Relaxed structures from a DFT study of interstitial B at the Σ9 (114)[1-10] symmetric tilt grain boundary in bcc W; one B atom per 0.21 nm² of boundary, pulled along its normal at 0 K with the lateral lattice held, 34-site bicrystal 4.5 Å across at its narrowest with boundaries 13 Å apart

They can include metastable forms, forms that only their symmetry keeps from distorting, and reference structures, such as a clean host or a free molecule. Many lattices were held, and may come from another functional. Learned potentials proposed many of the starting structures, and made any amorphous part.

A periodic cell (2 B and 34 W atoms), relaxed in r2SCAN with the lattice held, which leaves a compressive stress of 4.8 GPa along z:
36
Lattice="4.4875 0 0 -2.2437 4.7597 0 0 0 26.1258" pbc="T T T"
W -1.123 2.513 0.094
W 1.12 4.584 0.093
B -1.124 4.754 0.094
W 1.12 1.827 1.469
W -1.124 3.983 2.249
W 3.364 1.293 2.907
W 1.119 3.447 3.655
W 1.119 0.787 4.408
W -1.124 2.899 5.148
W 3.363 0.261 5.884
W 1.119 2.381 6.626
W -1.125 4.5 7.368
W 3.362 1.863 8.104
W 1.118 3.974 8.843
W 1.118 1.314 9.596
W -1.126 3.468 10.344
W 3.361 0.778 11.003
W 1.117 2.934 11.782
B 3.361 0.006 13.157
W 1.118 0.176 13.156
W 3.361 2.248 13.157
W 1.117 2.934 14.532
W 3.361 0.778 15.311
W -1.126 3.468 15.97
W 1.118 1.314 16.718
W 1.118 3.974 17.471
W 3.362 1.862 18.211
W -1.125 4.5 18.946
W 1.118 2.38 19.689
W 3.362 0.261 20.431
W -1.125 2.898 21.167
W 1.119 0.787 21.906
W 1.119 3.446 22.659
W 3.363 1.292 23.407
W -1.124 3.982 24.066
W 1.12 1.827 24.845

A periodic cell (2 B and 34 W atoms), relaxed in r2SCAN with the lattice held, which leaves a tensile stress of 9.6 GPa along z:
36
Lattice="4.4875 0 0 -2.2437 4.7597 0 0 0 26.9096" pbc="T T T"
W -1.124 2.509 0.097
W 1.119 4.584 0.092
B -1.124 4.752 0.097
W 1.12 1.816 1.515
W -1.124 3.975 2.312
W 3.363 1.292 3.002
W 1.119 3.435 3.776
W 1.119 0.776 4.544
W -1.125 2.893 5.306
W 3.362 0.255 6.061
W 1.119 2.376 6.824
W -1.125 4.497 7.587
W 3.362 1.859 8.342
W 1.118 3.976 9.104
W 1.118 1.318 9.872
W -1.126 3.46 10.647
W 3.361 0.777 11.336
W 1.118 2.936 12.133
W 1.118 0.169 13.547
B 3.361 0.001 13.551
W 3.361 2.243 13.551
W 1.118 2.937 14.97
W 3.362 0.777 15.767
W -1.126 3.461 16.457
W 1.118 1.318 17.231
W 1.119 3.977 17.999
W 3.362 1.86 18.761
W -1.125 4.497 19.516
W 1.119 2.377 20.279
W 3.363 0.256 21.042
W -1.124 2.893 21.797
W 1.119 0.777 22.559
W 1.119 3.435 23.327
W 3.363 1.292 24.102
W -1.124 3.975 24.791
W 1.12 1.817 25.588

A periodic cell (2 B and 34 W atoms), relaxed in r2SCAN with the lattice held, which leaves a tensile stress of 21.3 GPa along z:
36
Lattice="4.4875 0 0 -2.2437 4.7597 0 0 0 27.6933" pbc="T T T"
W -1.122 2.514 0.098
W 1.12 4.592 0.104
B -1.123 4.758 0.098
W 1.121 1.814 1.561
W -1.122 3.974 2.375
W 3.365 1.297 3.093
W 1.121 3.431 3.897
W 1.121 0.776 4.68
W -1.123 2.897 5.463
W 3.364 0.261 6.237
W 1.12 2.382 7.021
W -1.124 4.504 7.805
W 3.363 1.867 8.579
W 1.12 3.988 9.362
W 1.12 1.333 10.145
W -1.124 3.467 10.949
W 3.363 0.79 11.667
W 1.119 2.951 12.481
B 3.363 0.006 13.945
W 1.12 0.173 13.947
W 3.363 2.251 13.945
W 1.119 2.951 15.408
W 3.363 0.79 16.222
W -1.124 3.467 16.94
W 1.12 1.333 17.744
W 1.12 3.988 18.527
W 3.364 1.868 19.31
W -1.123 4.504 20.084
W 1.12 2.383 20.868
W 3.364 0.261 21.652
W -1.123 2.897 22.426
W 1.121 0.777 23.209
W 1.121 3.432 23.992
W 3.365 1.298 24.795
W -1.122 3.975 25.514
W 1.121 1.813 26.328

A periodic cell (2 B and 34 W atoms), relaxed in r2SCAN with the lattice held, which leaves a tensile stress of 30.5 GPa along z:
36
Lattice="4.4875 0 0 -2.2437 4.7597 0 0 0 28.4771" pbc="T T T"
W -1.119 2.505 0.098
W 1.123 4.585 0.096
B -1.12 4.752 0.098
W 1.124 1.798 1.606
W -1.12 3.961 2.438
W 3.368 1.289 3.183
W 1.124 3.419 4.017
W 1.124 0.768 4.816
W -1.12 2.893 5.619
W 3.367 0.26 6.412
W 1.123 2.384 7.217
W -1.121 4.507 8.023
W 3.366 1.874 8.816
W 1.122 3.998 9.619
W 1.121 1.348 10.418
W -1.123 3.478 11.252
W 3.365 0.806 11.996
W 1.121 2.969 12.829
B 3.364 0.015 14.336
W 1.121 0.182 14.336
W 3.364 2.262 14.337
W 1.121 2.969 15.845
W 3.364 0.806 16.677
W -1.123 3.478 17.421
W 1.121 1.348 18.255
W 1.121 3.998 19.055
W 3.365 1.873 19.857
W -1.122 4.507 20.65
W 1.122 2.383 21.456
W 3.366 0.26 22.262
W -1.121 2.893 23.055
W 1.123 0.768 23.857
W 1.123 3.418 24.657
W 3.367 1.289 25.491
W -1.12 3.961 26.235
W 1.123 1.798 27.067

A periodic cell (2 B and 34 W atoms), relaxed in r2SCAN with the lattice held, which leaves a tensile stress of 37.1 GPa along z:
36
Lattice="4.4875 0 0 -2.2437 4.7597 0 0 0 29.2609" pbc="T T T"
W -1.115 2.478 0.101
W 1.127 4.557 0.103
B -1.117 4.727 0.101
W 1.128 1.765 1.65
W -1.116 3.931 2.503
W 3.372 1.263 3.269
W 1.128 3.393 4.132
W 1.127 0.748 4.952
W -1.116 2.88 5.773
W 3.371 0.251 6.587
W 1.127 2.38 7.416
W -1.117 4.509 8.245
W 3.37 1.88 9.059
W 1.126 4.012 9.88
W 1.126 1.367 10.7
W -1.119 3.497 11.564
W 3.369 0.829 12.328
W 1.125 2.995 13.182
B 3.369 0.033 14.73
W 1.125 0.203 14.723
W 3.367 2.282 14.73
W 1.125 2.996 16.28
W 3.369 0.829 17.132
W -1.119 3.497 17.9
W 1.126 1.367 18.762
W 1.126 4.012 19.582
W 3.369 1.881 20.402
W -1.118 4.51 21.217
W 1.126 2.381 22.046
W 3.37 0.252 22.875
W -1.117 2.88 23.689
W 1.127 0.749 24.51
W 1.127 3.394 25.33
W 3.371 1.263 26.193
W -1.116 3.932 26.959
W 1.127 1.765 27.812

A periodic cell (2 B and 34 W atoms), relaxed in r2SCAN with the lattice held, which leaves a tensile stress of 41.9 GPa along z:
36
Lattice="4.4875 0 0 -2.2437 4.7597 0 0 0 30.0447" pbc="T T T"
W -1.113 2.446 0.1
W 1.127 4.523 0.103
B -1.117 4.697 0.1
W 1.128 1.729 1.687
W -1.116 3.9 2.564
W 3.371 1.237 3.354
W 1.127 3.372 4.24
W 1.127 0.732 5.087
W -1.117 2.87 5.922
W 3.371 0.246 6.76
W 1.126 2.381 7.611
W -1.118 4.517 8.463
W 3.37 1.893 9.3
W 1.126 4.031 10.135
W 1.126 1.391 10.982
W -1.118 3.525 11.869
W 3.369 0.862 12.656
W 1.126 3.032 13.534
B 3.371 0.064 15.119
W 1.127 0.239 15.105
W 3.367 2.316 15.12
W 1.126 3.034 16.71
W 3.369 0.86 17.585
W -1.118 3.524 18.378
W 1.126 1.388 19.261
W 1.126 4.029 20.11
W 3.37 1.891 20.944
W -1.118 4.515 21.782
W 1.127 2.379 22.633
W 3.371 0.244 23.485
W -1.117 2.868 24.322
W 1.127 0.73 25.157
W 1.127 3.371 26.005
W 3.371 1.235 26.889
W -1.115 3.9 27.68
W 1.128 1.728 28.556

A periodic cell (2 B and 34 W atoms), relaxed in r2SCAN with the lattice held, which leaves a tensile stress of 45.2 GPa along z:
36
Lattice="4.4875 0 0 -2.2437 4.7597 0 0 0 30.8284" pbc="T T T"
W -1.113 2.399 0.103
W 1.126 4.477 0.093
B -1.118 4.654 0.104
W 1.129 1.683 1.729
W -1.115 3.863 2.634
W 3.372 1.205 3.453
W 1.128 3.351 4.351
W 1.128 0.711 5.234
W -1.116 2.856 6.08
W 3.372 0.236 6.943
W 1.128 2.378 7.812
W -1.116 4.519 8.683
W 3.372 1.899 9.545
W 1.128 4.044 10.392
W 1.129 1.405 11.272
W -1.116 3.55 12.176
W 3.37 0.892 12.988
W 1.127 3.068 13.896
B 3.374 0.1 15.516
W 1.131 0.278 15.497
W 3.368 2.355 15.517
W 1.127 3.071 17.145
W 3.37 0.891 18.049
W -1.117 3.549 18.87
W 1.128 1.402 19.767
W 1.127 4.043 20.65
W 3.371 1.897 21.496
W -1.117 4.517 22.359
W 1.128 2.376 23.228
W 3.372 0.235 24.1
W -1.116 2.855 24.961
W 1.128 0.71 25.808
W 1.127 3.349 26.688
W 3.372 1.204 27.59
W -1.115 3.862 28.403
W 1.129 1.685 29.311

A periodic cell (2 B and 34 W atoms), relaxed in r2SCAN with the lattice held, which leaves a tensile stress of 45.8 GPa along z:
36
Lattice="4.4875 0 0 -2.2437 4.7597 0 0 0 31.0244" pbc="T T T"
W -1.106 2.394 0.109
W 1.132 4.472 0.143
B -1.112 4.65 0.109
W 1.134 1.685 1.734
W -1.11 3.861 2.654
W 3.376 1.204 3.467
W 1.131 3.35 4.377
W 1.132 0.712 5.266
W -1.113 2.858 6.116
W 3.375 0.239 6.984
W 1.131 2.381 7.858
W -1.114 4.523 8.734
W 3.374 1.905 9.602
W 1.13 4.051 10.452
W 1.131 1.413 11.341
W -1.113 3.559 12.251
W 3.374 0.902 13.064
W 1.131 3.078 13.983
B 3.379 0.112 15.608
W 1.135 0.29 15.575
W -1.114 2.368 15.609
W 1.133 3.084 17.248
W 3.377 0.9 18.159
W -1.11 3.557 18.99
W 1.136 1.407 19.887
W 1.135 4.049 20.78
W 3.379 1.902 21.629
W -1.109 4.521 22.497
W 1.135 2.379 23.371
W 3.379 0.238 24.246
W -1.108 2.857 25.113
W 1.136 0.711 25.963
W 1.134 3.353 26.856
W 3.379 1.203 27.753
W -1.107 3.861 28.584
W 1.135 1.677 29.495

A periodic cell (2 B and 34 W atoms), relaxed in PBEsol with the lattice held, which leaves a compressive stress of 4.9 GPa along z:
36
Lattice="4.4637 0 0 -2.2319 4.7345 0 0 0 25.9875" pbc="T T T"
B 1.115 0 0.085
W -1.116 2.498 0.085
W 1.115 4.543 0.086
W 1.116 1.823 1.452
W -1.116 3.962 2.228
W 3.347 1.28 2.88
W 1.115 3.424 3.631
W 1.116 0.781 4.376
W -1.116 2.88 5.111
W 3.348 0.256 5.843
W 1.115 2.363 6.582
W -1.117 4.471 7.321
W 3.347 1.847 8.053
W 1.115 3.946 8.788
W 1.115 1.303 9.532
W -1.116 3.447 10.284
W 3.348 0.765 10.936
W 1.115 2.904 11.712
W 1.117 0.185 13.077
W 3.347 2.23 13.079
B 1.116 4.727 13.079
W 1.116 2.904 14.446
W 3.348 0.765 15.222
W -1.116 3.447 15.874
W 1.116 1.303 16.625
W 1.116 3.947 17.37
W 3.348 1.848 18.105
W -1.116 4.472 18.837
W 1.116 2.364 19.576
W 3.348 0.256 20.314
W -1.116 2.88 21.047
W 1.116 0.781 21.781
W 1.116 3.425 22.526
W 3.348 1.281 23.277
W -1.116 3.962 23.929
W 1.116 1.823 24.706

A periodic cell (2 B and 34 W atoms), relaxed in PBEsol with the lattice held, which leaves a tensile stress of 9.3 GPa along z:
36
Lattice="4.4637 0 0 -2.2319 4.7345 0 0 0 26.7671" pbc="T T T"
B 1.109 0.002 0.089
W -1.122 2.501 0.089
W 1.109 4.547 0.094
W 1.109 1.818 1.497
W -1.123 3.96 2.291
W 3.341 1.286 2.976
W 1.109 3.418 3.753
W 1.108 0.776 4.511
W -1.124 2.88 5.27
W 3.34 0.256 6.021
W 1.108 2.365 6.78
W -1.124 4.474 7.539
W 3.339 1.85 8.291
W 1.107 3.954 9.049
W 1.107 1.312 9.808
W -1.125 3.443 10.584
W 3.338 0.769 11.269
W 1.106 2.911 12.063
W 1.107 0.182 13.463
W 3.338 2.229 13.472
B 1.106 4.727 13.471
W 1.106 2.912 14.88
W 3.339 0.769 15.674
W -1.125 3.443 16.36
W 1.107 1.312 17.136
W 1.108 3.954 17.895
W 3.339 1.85 18.653
W -1.124 4.474 19.405
W 1.108 2.365 20.163
W 3.34 0.256 20.922
W -1.123 2.88 21.674
W 1.109 0.776 22.432
W 1.109 3.418 23.191
W 3.341 1.287 23.967
W -1.123 3.961 24.653
W 1.109 1.817 25.447

A periodic cell (2 B and 34 W atoms), relaxed in PBEsol with the lattice held, which leaves a tensile stress of 21.0 GPa along z:
36
Lattice="4.4637 0 0 -2.2319 4.7345 0 0 0 27.5467" pbc="T T T"
W -1.123 2.497 0.093
W 1.109 4.545 0.091
B -1.123 4.733 0.093
W 1.109 1.806 1.544
W -1.123 3.95 2.356
W 3.341 1.282 3.072
W 1.109 3.405 3.877
W 1.108 0.766 4.65
W -1.123 2.873 5.429
W 3.34 0.251 6.201
W 1.108 2.361 6.98
W -1.124 4.471 7.759
W 3.34 1.849 8.53
W 1.108 3.957 9.31
W 1.107 1.318 10.082
W -1.125 3.44 10.887
W 3.339 0.773 11.603
W 1.106 2.917 12.415
W 1.107 0.177 13.867
W 3.338 2.226 13.866
B 1.106 4.724 13.866
W 1.106 2.917 15.318
W 3.338 0.773 16.129
W -1.125 3.44 16.845
W 1.107 1.318 17.65
W 1.107 3.957 18.423
W 3.339 1.849 19.203
W -1.124 4.471 19.974
W 1.108 2.361 20.753
W 3.34 0.251 21.532
W -1.124 2.873 22.303
W 1.108 0.766 23.083
W 1.108 3.405 23.856
W 3.341 1.282 24.661
W -1.123 3.95 25.377
W 1.109 1.806 26.188

A periodic cell (2 B and 34 W atoms), relaxed in PBEsol with the lattice held, which leaves a tensile stress of 30.3 GPa along z:
36
Lattice="4.4637 0 0 -2.2319 4.7345 0 0 0 28.3264" pbc="T T T"
W -1.124 2.487 0.091
W 1.108 4.536 0.091
B -1.124 4.725 0.091
W 1.108 1.788 1.585
W -1.124 3.933 2.415
W 3.34 1.271 3.16
W 1.107 3.389 3.995
W 1.107 0.754 4.783
W -1.125 2.866 5.582
W 3.339 0.245 6.373
W 1.106 2.357 7.173
W -1.126 4.469 7.973
W 3.338 1.849 8.764
W 1.106 3.961 9.563
W 1.106 1.326 10.351
W -1.127 3.444 11.186
W 3.337 0.782 11.931
W 1.106 2.927 12.761
W 1.107 0.179 14.255
W 3.337 2.228 14.255
B 1.106 4.724 14.254
W 1.105 2.927 15.749
W 3.337 0.782 16.579
W -1.127 3.445 17.323
W 1.106 1.326 18.158
W 1.106 3.961 18.946
W 3.338 1.85 19.745
W -1.126 4.47 20.536
W 1.106 2.358 21.336
W 3.339 0.246 22.136
W -1.125 2.866 22.927
W 1.107 0.754 23.726
W 1.108 3.389 24.514
W 3.34 1.271 25.349
W -1.124 3.933 26.094
W 1.108 1.788 26.923

A periodic cell (2 B and 34 W atoms), relaxed in PBEsol with the lattice held, which leaves a tensile stress of 37.1 GPa along z:
36
Lattice="4.4637 0 0 -2.2319 4.7345 0 0 0 29.106" pbc="T T T"
W -1.122 2.475 0.091
W 1.108 4.52 0.09
B -1.123 4.714 0.091
W 1.11 1.767 1.625
W -1.122 3.915 2.474
W 3.341 1.255 3.245
W 1.109 3.374 4.108
W 1.109 0.742 4.915
W -1.123 2.859 5.732
W 3.341 0.242 6.546
W 1.108 2.359 7.368
W -1.124 4.476 8.189
W 3.34 1.859 9.004
W 1.108 3.976 9.82
W 1.108 1.344 10.628
W -1.124 3.462 11.491
W 3.34 0.803 12.261
W 1.108 2.95 13.111
B 3.341 0.003 14.644
W 1.109 0.198 14.642
W 3.34 2.243 14.644
W 1.108 2.95 16.178
W 3.34 0.803 17.027
W -1.124 3.462 17.798
W 1.108 1.344 18.661
W 1.109 3.975 19.468
W 3.34 1.858 20.285
W -1.124 4.475 21.099
W 1.109 2.359 21.921
W 3.341 0.242 22.742
W -1.123 2.859 23.557
W 1.109 0.742 24.373
W 1.109 3.373 25.181
W 3.342 1.255 26.043
W -1.122 3.914 26.814
W 1.11 1.767 27.664

A periodic cell (2 B and 34 W atoms), relaxed in PBEsol with the lattice held, which leaves a tensile stress of 41.8 GPa along z:
36
Lattice="4.4637 0 0 -2.2319 4.7345 0 0 0 29.8856" pbc="T T T"
W -1.119 2.45 0.088
W 1.109 4.489 0.088
B -1.122 4.69 0.089
W 1.112 1.735 1.658
W -1.12 3.886 2.528
W 3.343 1.231 3.327
W 1.11 3.353 4.212
W 1.11 0.724 5.046
W -1.122 2.846 5.877
W 3.342 0.232 6.715
W 1.11 2.355 7.559
W -1.123 4.477 8.402
W 3.341 1.864 9.24
W 1.109 3.986 10.072
W 1.11 1.357 10.906
W -1.123 3.479 11.793
W 3.341 0.825 12.59
W 1.109 2.975 13.462
B 3.343 0.021 15.029
W 1.112 0.222 15.029
W 3.34 2.262 15.031
W 1.109 2.976 16.599
W 3.341 0.825 17.472
W -1.122 3.479 18.269
W 1.11 1.358 19.156
W 1.11 3.987 19.989
W 3.342 1.864 20.821
W -1.122 4.478 21.659
W 1.111 2.355 22.502
W 3.343 0.233 23.346
W -1.121 2.847 24.185
W 1.111 0.724 25.016
W 1.111 3.353 25.85
W 3.344 1.231 26.736
W -1.12 3.886 27.534
W 1.112 1.736 28.406

A periodic cell (2 B and 34 W atoms), relaxed in PBEsol with the lattice held, which leaves a tensile stress of 45.2 GPa along z:
36
Lattice="4.4637 0 0 -2.2319 4.7345 0 0 0 30.6653" pbc="T T T"
W -1.121 2.422 0.091
W 1.106 4.458 0.1
B -1.125 4.664 0.092
W 1.11 1.706 1.689
W -1.122 3.859 2.59
W 3.341 1.211 3.415
W 1.108 3.34 4.319
W 1.109 0.711 5.186
W -1.124 2.838 6.03
W 3.341 0.227 6.895
W 1.108 2.354 7.757
W -1.124 4.481 8.619
W 3.34 1.87 9.484
W 1.108 3.997 10.328
W 1.108 1.369 11.193
W -1.125 3.496 12.1
W 3.339 0.847 12.922
W 1.107 2.999 13.824
B 3.342 0.042 15.42
W 1.111 0.248 15.401
W 3.338 2.284 15.419
W 1.107 3.002 17.023
W 3.339 0.846 17.919
W -1.125 3.495 18.751
W 1.108 1.365 19.65
W 1.108 3.996 20.519
W 3.34 1.869 21.363
W -1.125 4.48 22.228
W 1.108 2.353 23.089
W 3.341 0.227 23.951
W -1.124 2.838 24.815
W 1.109 0.71 25.659
W 1.108 3.34 26.527
W 3.341 1.211 27.428
W -1.122 3.86 28.257
W 1.11 1.704 29.155

A periodic cell (2 B and 34 W atoms), relaxed in PBEsol with the lattice held, which leaves a tensile stress of 47.3 GPa along z:
36
Lattice="4.4637 0 0 -2.2319 4.7345 0 0 0 31.4449" pbc="T T T"
W -1.121 2.393 0.093
W 1.105 4.428 0.097
B -1.126 4.638 0.095
W 1.11 1.68 1.718
W -1.122 3.839 2.655
W 3.341 1.196 3.51
W 1.107 3.334 4.422
W 1.108 0.699 5.331
W -1.125 2.832 6.186
W 3.339 0.223 7.078
W 1.106 2.353 7.954
W -1.127 4.483 8.832
W 3.337 1.873 9.723
W 1.104 4.005 10.579
W 1.105 1.373 11.485
W -1.129 3.509 12.406
W 3.334 0.866 13.248
W 1.102 3.021 14.193
B 3.337 0.066 15.807
W 1.105 0.276 15.768
W 3.331 2.311 15.808
W 1.102 3.03 17.444
W 3.333 0.865 18.374
W -1.129 3.509 19.242
W 1.105 1.367 20.144
W 1.104 4.004 21.056
W 3.337 1.871 21.912
W -1.127 4.481 22.803
W 1.105 2.351 23.679
W 3.338 0.221 24.557
W -1.125 2.831 25.447
W 1.107 0.698 26.303
W 1.107 3.333 27.211
W 3.341 1.195 28.122
W -1.122 3.838 28.977
W 1.11 1.678 29.913

A periodic cell (2 B and 34 W atoms), relaxed in RPBE with the lattice held, which leaves a compressive stress of 4.4 GPa along z:
36
Lattice="4.5238 0 0 -2.2619 4.7982 0 0 0 26.3371" pbc="T T T"
W -1.131 2.529 0.09
W 1.131 4.61 0.09
B -1.131 4.787 0.09
W 1.131 1.837 1.474
W -1.132 4.011 2.261
W 3.392 1.295 2.925
W 1.13 3.467 3.682
W 1.13 0.787 4.439
W -1.132 2.915 5.184
W 3.392 0.256 5.926
W 1.129 2.393 6.674
W -1.132 4.529 7.422
W 3.391 1.871 8.165
W 1.129 3.999 8.909
W 1.129 1.318 9.667
W -1.133 3.49 10.424
W 3.39 0.774 11.088
W 1.128 2.948 11.874
W 1.129 0.175 13.257
W 3.39 2.256 13.259
B 1.129 4.796 13.259
W 1.128 2.948 14.643
W 3.39 0.774 15.43
W -1.133 3.49 16.094
W 1.129 1.318 16.851
W 1.129 3.999 17.608
W 3.391 1.871 18.353
W -1.133 4.53 19.095
W 1.13 2.393 19.843
W 3.392 0.256 20.591
W -1.132 2.914 21.333
W 1.13 0.787 22.077
W 1.13 3.467 22.835
W 3.393 1.295 23.592
W -1.131 4.011 24.256
W 1.131 1.837 25.043

A periodic cell (2 B and 34 W atoms), relaxed in RPBE with the lattice held, which leaves a tensile stress of 8.6 GPa along z:
36
Lattice="4.5238 0 0 -2.2619 4.7982 0 0 0 27.1272" pbc="T T T"
W -1.133 2.534 0.093
W 1.128 4.617 0.094
B -1.133 4.792 0.093
W 1.129 1.833 1.52
W -1.133 4.01 2.325
W 3.39 1.3 3.021
W 1.128 3.46 3.805
W 1.127 0.781 4.577
W -1.134 2.913 5.344
W 3.389 0.254 6.106
W 1.127 2.392 6.875
W -1.135 4.529 7.643
W 3.388 1.87 8.405
W 1.127 4.002 9.173
W 1.126 1.323 9.944
W -1.136 3.483 10.728
W 3.388 0.773 11.425
W 1.126 2.95 12.229
W 1.127 0.166 13.659
W 3.388 2.249 13.656
B 1.126 4.79 13.657
W 1.126 2.95 15.083
W 3.388 0.774 15.888
W -1.136 3.483 16.585
W 1.126 1.323 17.368
W 1.127 4.002 18.14
W 3.389 1.87 18.907
W -1.135 4.529 19.669
W 1.127 2.392 20.438
W 3.389 0.255 21.207
W -1.134 2.913 21.969
W 1.128 0.781 22.736
W 1.128 3.461 23.508
W 3.39 1.3 24.291
W -1.133 4.01 24.988
W 1.129 1.833 25.793

A periodic cell (2 B and 34 W atoms), relaxed in RPBE with the lattice held, which leaves a tensile stress of 19.3 GPa along z:
36
Lattice="4.5238 0 0 -2.2619 4.7982 0 0 0 27.9173" pbc="T T T"
W -1.129 2.531 0.093
W 1.132 4.617 0.084
B -1.13 4.79 0.092
W 1.132 1.822 1.564
W -1.129 4 2.385
W 3.394 1.297 3.114
W 1.132 3.449 3.926
W 1.132 0.772 4.713
W -1.13 2.908 5.501
W 3.393 0.25 6.282
W 1.131 2.388 7.072
W -1.131 4.526 7.862
W 3.393 1.869 8.643
W 1.131 4.005 9.432
W 1.131 1.328 10.218
W -1.132 3.479 11.03
W 3.392 0.776 11.759
W 1.13 2.955 12.581
W 1.131 0.159 14.062
W 3.392 2.246 14.052
B 1.13 4.785 14.052
W 1.13 2.954 15.523
W 3.392 0.777 16.346
W -1.132 3.48 17.072
W 1.131 1.329 17.885
W 1.131 4.005 18.671
W 3.393 1.869 19.46
W -1.131 4.526 20.241
W 1.131 2.388 21.031
W 3.393 0.251 21.821
W -1.13 2.908 22.602
W 1.132 0.772 23.391
W 1.132 3.448 24.177
W 3.394 1.297 24.99
W -1.129 4 25.717
W 1.133 1.823 26.539

A periodic cell (2 B and 34 W atoms), relaxed in RPBE with the lattice held, which leaves a tensile stress of 27.6 GPa along z:
36
Lattice="4.5238 0 0 -2.2619 4.7982 0 0 0 28.7075" pbc="T T T"
W -1.131 2.528 0.097
W 1.13 4.615 0.096
B -1.132 4.789 0.096
W 1.13 1.811 1.611
W -1.131 3.99 2.452
W 3.393 1.292 3.207
W 1.13 3.438 4.05
W 1.13 0.766 4.853
W -1.132 2.905 5.661
W 3.392 0.25 6.462
W 1.13 2.39 7.273
W -1.132 4.529 8.085
W 3.391 1.874 8.886
W 1.129 4.013 9.694
W 1.129 1.341 10.497
W -1.133 3.488 11.34
W 3.39 0.789 12.095
W 1.129 2.968 12.936
W 1.13 0.164 14.445
W 3.39 2.251 14.45
B 1.129 4.789 14.45
W 1.129 2.969 15.965
W 3.39 0.789 16.805
W -1.133 3.488 17.562
W 1.129 1.341 18.404
W 1.129 4.013 19.207
W 3.391 1.874 20.014
W -1.133 4.529 20.816
W 1.13 2.389 21.627
W 3.392 0.249 22.438
W -1.132 2.905 23.24
W 1.13 0.766 24.048
W 1.13 3.438 24.85
W 3.393 1.292 25.693
W -1.131 3.99 26.449
W 1.13 1.811 27.29

A periodic cell (2 B and 34 W atoms), relaxed in RPBE with the lattice held, which leaves a tensile stress of 33.6 GPa along z:
36
Lattice="4.5238 0 0 -2.2619 4.7982 0 0 0 29.4976" pbc="T T T"
W -1.133 2.516 0.095
W 1.127 4.6 0.087
B -1.134 4.778 0.096
W 1.128 1.79 1.651
W -1.134 3.973 2.511
W 3.39 1.277 3.294
W 1.127 3.425 4.164
W 1.127 0.756 4.988
W -1.134 2.901 5.813
W 3.39 0.248 6.637
W 1.127 2.393 7.471
W -1.135 4.537 8.305
W 3.389 1.885 9.129
W 1.127 4.03 9.955
W 1.127 1.362 10.778
W -1.136 3.509 11.649
W 3.388 0.814 12.43
W 1.126 2.996 13.292
B 3.389 0.008 14.845
W 1.128 0.186 14.845
W 3.388 2.27 14.846
W 1.127 2.996 16.401
W 3.389 0.813 17.261
W -1.135 3.509 18.043
W 1.128 1.361 18.913
W 1.128 4.03 19.737
W 3.389 1.885 20.562
W -1.134 4.538 21.386
W 1.128 2.393 22.22
W 3.39 0.248 23.054
W -1.134 2.901 23.878
W 1.128 0.756 24.703
W 1.128 3.424 25.526
W 3.391 1.277 26.398
W -1.133 3.972 27.178
W 1.128 1.791 28.04

A periodic cell (2 B and 34 W atoms), relaxed in RPBE with the lattice held, which leaves a tensile stress of 37.8 GPa along z:
36
Lattice="4.5238 0 0 -2.2619 4.7982 0 0 0 30.2877" pbc="T T T"
W -1.135 2.49 0.097
W 1.125 4.57 0.099
B -1.136 4.753 0.098
W 1.127 1.757 1.688
W -1.135 3.943 2.571
W 3.389 1.252 3.379
W 1.126 3.404 4.273
W 1.126 0.738 5.124
W -1.136 2.889 5.965
W 3.388 0.241 6.813
W 1.126 2.391 7.669
W -1.137 4.541 8.525
W 3.387 1.893 9.374
W 1.125 4.044 10.214
W 1.125 1.377 11.066
W -1.138 3.53 11.957
W 3.385 0.839 12.769
W 1.124 3.026 13.651
B 3.387 0.03 15.242
W 3.384 2.293 15.243
W 1.125 0.214 15.25
W 1.123 3.025 16.832
W 3.385 0.84 17.717
W -1.138 3.531 18.523
W 1.125 1.379 19.417
W 1.125 4.045 20.269
W 3.387 1.894 21.109
W -1.137 4.542 21.957
W 1.125 2.392 22.813
W 3.388 0.242 23.669
W -1.136 2.89 24.518
W 1.126 0.739 25.358
W 1.126 3.405 26.21
W 3.389 1.253 27.102
W -1.135 3.944 27.911
W 1.127 1.757 28.794

A periodic cell (2 B and 34 W atoms), relaxed in RPBE with the lattice held, which leaves a tensile stress of 40.8 GPa along z:
36
Lattice="4.5238 0 0 -2.2619 4.7982 0 0 0 31.0778" pbc="T T T"
W -1.125 2.465 0.096
W 1.133 4.542 0.089
B -1.129 4.729 0.097
W 1.136 1.73 1.719
W -1.126 3.921 2.632
W 3.397 1.236 3.472
W 1.134 3.398 4.378
W 1.134 0.73 5.267
W -1.128 2.888 6.119
W 3.396 0.241 6.994
W 1.133 2.396 7.868
W -1.129 4.551 8.742
W 3.395 1.905 9.618
W 1.133 4.062 10.469
W 1.133 1.395 11.357
W -1.13 3.556 12.265
W 3.393 0.871 13.103
W 1.132 3.062 14.016
B 3.396 0.063 15.639
W 1.135 0.25 15.642
W 3.392 2.327 15.638
W 1.132 3.061 17.261
W 3.393 0.87 18.173
W -1.13 3.557 19.01
W 1.133 1.396 19.918
W 1.132 4.063 20.806
W 3.395 1.905 21.657
W -1.129 4.551 22.531
W 1.133 2.396 23.406
W 3.396 0.242 24.281
W -1.128 2.887 25.155
W 1.134 0.73 26.007
W 1.133 3.397 26.895
W 3.397 1.236 27.804
W -1.126 3.922 28.639
W 1.136 1.731 29.552

A periodic cell (2 B and 34 W atoms), relaxed in RPBE with the lattice held, which leaves a tensile stress of 42.6 GPa along z:
36
Lattice="4.5238 0 0 -2.2619 4.7982 0 0 0 31.8679" pbc="T T T"
W -1.124 2.436 0.098
W 1.131 4.513 0.111
B -1.13 4.702 0.099
W 1.135 1.706 1.74
W -1.127 3.901 2.698
W 3.397 1.22 3.561
W 1.132 3.393 4.476
W 1.133 0.72 5.409
W -1.13 2.885 6.271
W 3.394 0.239 7.173
W 1.131 2.397 8.065
W -1.132 4.557 8.953
W 3.392 1.911 9.855
W 1.129 4.076 10.716
W 1.129 1.4 11.653
W -1.135 3.576 12.56
W 3.389 0.893 13.435
W 1.127 3.095 14.381
B 3.393 0.093 16.036
W 3.387 2.36 16.036
W 1.132 0.281 16.064
W 1.128 3.088 17.677
W 3.39 0.893 18.633
W -1.133 3.576 19.489
W 1.131 1.404 20.41
W 1.13 4.075 21.341
W 3.393 1.912 22.203
W -1.131 4.557 23.103
W 1.131 2.398 23.995
W 3.395 0.239 24.884
W -1.129 2.885 25.786
W 1.133 0.72 26.648
W 1.133 3.395 27.583
W 3.397 1.22 28.494
W -1.126 3.903 29.364
W 1.136 1.702 30.311
